Relaxed surfaces of Zn2TiO4 (Imma)

Miller indices refer to the conventional cell with roughly a = 6.0 Å, b = 6.0 Å, c = 8.7 Å. A slab's termination, or an adsorbate's site, needn't be the most stable one. Unless it was free, the lattice is the bulk crystal's, which may come from another functional.

A (110) slab (48 O, 12 Ti and 24 Zn atoms), relaxed in r2SCAN:
84
Lattice="8.3743 0 0 0 8.6136 0 0 0 27.2604" pbc="T T F"
O 1.874 6.867 7.85
Zn 3.204 5.703 8.089
O 2.239 1.939 8.201
O 6.359 6.19 8.21
Zn 4.232 2.031 8.37
O 6.087 2.54 8.362
Zn 8.354 6.424 8.353
O 4.038 8.559 8.391
Ti 2.219 0.125 8.519
O 4.254 4.313 8.519
O 8.311 4.357 8.454
O 0.185 8.594 8.544
Ti 6.498 4.333 8.617
Zn 1.073 3.064 9.327
Zn 5.297 7.395 9.323
Ti 8.29 0.018 10.297
O 2.015 0.022 10.392
Zn 6.274 2.104 10.394
O 4.227 2.336 10.45
O 4.001 6.263 10.409
O 0.108 6.646 10.421
O 8.322 1.937 10.511
Ti 4.091 4.215 10.488
O 6.161 4.359 10.47
O 2.181 4.254 10.603
O 6.374 8.552 10.562
Zn 2.036 6.545 10.683
Zn 3.141 1.166 11.593
Zn 7.36 5.521 11.559
O 6.303 1.917 12.467
Zn 8.361 2.118 12.545
O 4.053 4.299 12.462
Zn 4.196 6.439 12.52
O 8.236 8.568 12.511
O 2.009 2.348 12.643
O 2.135 6.234 12.624
O 6.196 6.652 12.643
Ti 6.353 8.594 12.596
O 0.083 4.325 12.706
Ti 2.063 4.27 12.655
O 4.253 8.581 12.68
Zn 5.219 3.109 13.574
Zn 0.98 7.416 13.686
O 6.116 0.018 14.554
O 4.064 1.927 14.636
O 0.004 2.346 14.618
O 1.946 4.274 14.581
O 4.19 6.655 14.618
Ti 4.137 8.577 14.605
Zn 2.004 2.132 14.741
O 6.338 4.262 14.749
Ti 8.221 4.288 14.664
Zn 6.213 6.425 14.715
O 8.27 6.224 14.793
O 2.146 8.606 14.798
Zn 7.214 1.214 15.702
Zn 3.059 5.473 15.667
Zn 4.163 2.238 16.577
O 8.2 4.245 16.698
O 6.252 6.244 16.749
O 4.018 8.561 16.657
O 0.038 0.052 16.791
O 6.091 2.339 16.839
O 1.972 6.643 16.81
Ti 2.108 8.522 16.772
O 2.198 1.956 16.851
O 4.185 4.328 16.869
Zn 8.3 6.411 16.866
Ti 6.283 4.325 16.963
Zn 0.902 3.088 17.938
Zn 5.127 7.371 17.934
Ti 8.075 0.026 18.643
O 1.946 0.006 18.742
O 6.014 4.287 18.717
Ti 3.98 4.432 18.742
O 6.262 0.05 18.806
Zn 6.219 2.117 18.907
O 2.162 4.252 18.869
Zn 1.967 6.337 18.891
O 0.112 6.846 18.899
O 8.214 1.883 19.05
O 3.96 6.246 19.059
Zn 2.996 1.396 19.171
O 4.325 2.561 19.411

A (110) slab (24 O, 6 Ti and 12 Zn atoms), relaxed in r2SCAN with the first 14 atoms held:
42
Lattice="6.0067 0 0 -0.1692 6.0043 0 0 0 26.3202" pbc="T T F"
Zn 1.322 3.075 11.537
O 3.006 5.877 12.529
O 5.764 5.892 12.477
Zn 4.444 1.482 12.583
O 5.713 3.09 12.638
Ti 4.359 4.484 12.583
O 2.955 3.076 12.69
Zn 1.389 5.892 13.63
O 4.312 1.649 14.622
O 4.249 4.407 14.57
Ti 2.881 2.963 14.677
Zn 5.884 2.963 14.677
O 1.45 4.277 14.732
O 1.513 1.52 14.783
O 2.592 0.145 7.909
Zn 4.368 0.257 8.125
O 0.084 2.882 8.147
O 2.776 2.934 8.323
Zn 1.365 4.477 8.314
O 0.131 0.045 8.391
Ti 1.444 1.683 8.494
Zn 4.475 2.98 9.315
O 4.505 1.22 10.254
O 1.292 4.696 10.35
O 1.371 1.459 10.351
O 4.47 4.561 10.479
Zn 2.919 0.017 10.621
Ti 5.828 5.919 10.553
Zn 4.35 0.055 15.79
O 2.864 2.881 16.606
O 0.054 2.891 16.71
O 2.739 0.034 16.789
O 6 0.045 16.806
Ti 1.436 1.513 16.923
Zn 1.368 4.428 16.913
Zn 4.504 2.817 18.005
O 1.294 1.366 18.676
Ti 5.648 5.846 18.687
O 4.36 4.557 18.795
Zn 2.805 5.943 18.88
O 4.486 1.184 19.025
O 1.195 4.852 18.952

A (211) slab (40 O, 10 Ti and 20 Zn atoms), relaxed in r2SCAN with the first 24 atoms held:
70
Lattice="6.0067 0 0 -2.7874 9.9674 0 0 0 27.2697" pbc="T T F"
O 1.743 9.576 11.364
Ti 3.126 0.93 11.859
O 4.479 2.218 12.394
O 1.721 2.253 12.353
O 0.386 7.469 12.518
O 3.184 7.284 12.61
Zn 0.325 5.541 12.839
Zn 3.21 3.655 13.12
Zn -1.187 8.639 13.12
Ti 1.817 8.639 13.12
Zn 0.089 1.769 13.4
O 3.236 0.026 13.629
O 3.248 9.808 13.721
O 1.941 5.092 13.845
O -1.307 5.057 13.886
Ti 3.295 6.379 14.381
O -1.358 7.667 14.916
O 1.891 7.702 14.875
O 3.342 2.951 15.04
O 0.134 2.765 15.132
Zn 3.282 1.023 15.361
Zn 1.77 4.12 15.642
Ti 4.773 4.12 15.642
Zn 3.38 9.104 15.642
O 1.525 1.757 7.131
O 3.245 6.613 7.425
O 0.082 6.467 7.71
Zn 0.258 2.735 7.952
Zn 3.3 4.803 8.044
Zn 1.763 7.83 8.144
Ti -1.441 7.612 8.276
Zn 2.403 0.769 8.37
O 0.128 8.91 8.543
O -1.061 4.02 8.596
O 3.37 8.957 8.71
O 1.663 4.195 8.86
Ti 0.298 5.484 9.22
O -1.279 6.677 9.881
O 1.535 6.769 9.928
O 0.242 2.007 9.965
O 2.997 1.804 10.103
Zn 0.135 0.082 10.315
Zn 4.658 3.156 10.523
Ti 1.608 3.176 10.64
Zn 0.28 8.212 10.58
Zn 3.105 6.245 10.969
O 0.282 4.516 11.097
O 3.123 4.323 11.176
O -1.01 9.586 11.314
Zn 0.257 7.207 15.849
O 3.379 5.478 16.146
O 0.202 5.294 16.217
O 4.887 0.603 16.336
O 1.656 0.572 16.403
Ti 0.297 1.776 16.922
O 4.883 3.221 17.415
O 1.583 3.207 17.527
O 0.199 8.179 17.575
O 3.38 8.409 17.653
Zn 3.207 6.463 17.916
Zn 3.256 2.469 18.051
Zn 0.354 4.622 18.141
Zn 1.866 9.567 18.076
Ti -1.097 9.617 18.454
O 0.343 0.921 18.621
O 3.215 0.716 18.732
O -1.162 5.813 18.817
O 1.591 6.105 18.96
Ti 0.042 7.095 19.081
O -0.773 8.526 19.904

A (101) slab (48 O, 12 Ti and 24 Zn atoms), relaxed in r2SCAN:
84
Lattice="6.0067 0 0 -0.0935 10.3494 0 0 0 29.2741" pbc="T T F"
Zn 4.393 9.467 7.564
O 4.594 0.717 8.531
Zn 4.514 2.581 8.477
Zn 1.421 7.738 8.5
O 0.147 3.402 8.642
O 3.057 8.639 8.575
O 5.807 8.681 8.587
O 2.9 3.492 8.658
O 1.523 5.91 8.706
O 1.391 0.895 8.785
O 4.329 6.133 8.77
Ti 1.487 2.614 9.612
Ti 2.942 5.16 9.612
Zn -0.029 5.114 9.693
Zn 3.045 0.004 9.837
Ti 0.093 0.058 9.842
Ti 4.442 7.658 9.868
O 0.015 1.652 10.848
O 1.613 4.211 10.842
O 4.431 4.448 10.848
O 4.518 9.426 10.839
O 2.849 1.696 10.881
O 3.03 6.887 10.871
O 5.839 6.934 10.859
O 1.325 9.544 10.862
Zn 4.405 2.644 11.569
Zn 1.428 7.749 11.624
Zn 1.576 0.876 12.199
Zn 4.521 5.929 12.189
Zn 1.636 4.209 12.814
Zn 4.597 9.388 12.852
O 4.5 2.572 13.549
O 0.002 5.145 13.549
O 3.245 5.081 13.541
O 4.659 7.533 13.503
O 0.217 10.275 13.509
O 1.701 2.386 13.554
O 1.465 7.749 13.56
O 2.97 10.316 13.571
Zn 0.115 1.646 14.643
Ti 3.133 1.656 14.636
Ti 4.604 4.233 14.637
Ti 0.069 6.811 14.638
Zn 3.086 6.82 14.631
Ti 1.554 9.408 14.637
O 1.737 0.718 15.715
O 3.2 3.322 15.725
O 5.964 3.386 15.733
O 4.708 5.894 15.726
O 1.501 6.081 15.72
O 0.138 8.5 15.703
O 4.549 0.934 15.771
O 2.891 8.541 15.765
Zn 4.518 9.429 16.422
Zn 1.566 4.258 16.461
Zn 4.688 2.537 17.085
Zn 1.626 7.591 17.075
Zn 1.774 0.718 17.65
Zn 4.803 5.823 17.705
O 3.369 1.533 18.415
O 0.172 1.579 18.403
O 4.777 4.019 18.426
O 1.589 4.255 18.433
O 0.353 6.771 18.393
O 3.186 6.814 18.426
O 1.783 9.272 18.412
O 4.597 9.39 18.435
Ti 4.766 0.809 19.406
Ti 3.108 8.409 19.432
Zn 0.156 8.463 19.437
Zn 3.23 3.353 19.581
Ti 0.259 3.306 19.663
Ti 1.715 5.853 19.662
O 4.879 2.334 20.504
O 1.811 7.572 20.489
O 1.678 2.557 20.568
O 0.301 4.974 20.616
O 3.054 5.065 20.633
O 4.614 7.749 20.743
O 3.307 10.135 20.687
O 0.051 10.177 20.699
Zn 1.781 0.728 20.774
Zn 4.694 5.885 20.797
Zn 4.722 9.349 21.711

A (001) slab (24 O, 6 Ti and 12 Zn atoms), relaxed in r2SCAN with the first 14 atoms held:
42
Lattice="5.883 0 0 0 5.9598 0 0 0 26.4503" pbc="T T F"
Zn 2.941 1.49 11.657
O 0 3.058 12.403
O 0 5.882 12.403
Zn 1.471 4.47 12.614
Zn 4.412 4.47 12.614
O 2.941 3.058 12.826
O 2.941 5.882 12.826
Zn 0 1.49 13.572
O 1.62 1.49 14.742
O 4.263 1.49 14.742
Ti 2.941 0 14.768
Ti 2.941 2.98 14.768
O 1.62 4.47 14.793
O 4.263 4.47 14.793
O 3.286 2.893 7.928
O 2.461 5.855 7.893
Zn 4.635 1.63 8.134
Zn 1.091 4.605 8.106
Zn 1.897 1.65 8.426
O 0.309 2.888 8.467
O 5.454 5.898 8.49
Zn 3.806 4.644 8.567
O 1.223 4.516 10.408
Ti 0.046 0.029 10.492
O 1.34 1.437 10.46
O 4.567 1.531 10.48
Ti 5.804 3.017 10.492
O 4.543 4.407 10.457
Zn 0 4.469 15.872
O 2.942 0.041 16.72
O 2.941 2.939 16.72
O 5.879 0.077 17.032
Zn 1.548 1.485 16.987
Zn 4.334 1.494 16.987
O 0.003 2.902 17.032
Zn 2.941 4.47 18.048
Ti 5.866 0.007 18.864
Ti 0.016 2.972 18.865
O 1.231 1.491 19.069
O 4.652 1.488 19.069
O 1.258 4.47 19.072
O 4.625 4.469 19.071
